Relaxed surfaces of WRu3 (P-6m2)

Miller indices refer to the conventional cell with roughly a = 2.8 Å, c = 8.8 Å. A slab's termination, or an adsorbate's site, needn't be the most stable one. Unless it was free, the lattice is the bulk crystal's, which may come from another functional.

A (0001) slab (6 Ru and 2 W atoms), relaxed in r2SCAN with the first 4 atoms held:
8
Lattice="2.7374 0 0 -1.3687 2.3707 0 0 0 30.0326" pbc="T T F"
W 0 0 11.724
Ru 0 1.58 13.955
Ru 0 0 16.077
Ru 0 1.58 18.199
Ru 0 0 7.444
Ru 0 1.58 9.474
W 0 0 20.483
Ru 0 1.58 22.555

A (10-10) slab (21 Ru and 7 W atoms), relaxed in r2SCAN with the first 12 atoms held:
28
Lattice="2.7374 0 0 0 8.7073 0 0 0 29.7542" pbc="T T F"
W 0 0 12.111
Ru 0 4.354 12.111
Ru 1.369 2.232 12.902
Ru 1.369 6.476 12.902
W 1.369 0 14.482
Ru 1.369 4.354 14.482
Ru 0 2.232 15.272
Ru 0 6.476 15.272
W 0 0 16.853
Ru 0 4.354 16.853
Ru 1.369 2.232 17.643
Ru 1.369 6.476 17.643
W 0 0 7.405
Ru 0 4.354 7.545
Ru 1.369 2.18 8.165
Ru 1.369 6.528 8.165
W 1.369 0 9.723
Ru 1.369 4.354 9.733
Ru 0 2.21 10.512
Ru 0 6.497 10.512
W 1.369 0 19.247
Ru 1.369 4.354 19.232
Ru 0 2.192 20.039
Ru 0 6.515 20.039
Ru 0 4.354 21.534
W 0 0 21.66
Ru 1.369 2.239 22.286
Ru 1.369 6.468 22.286
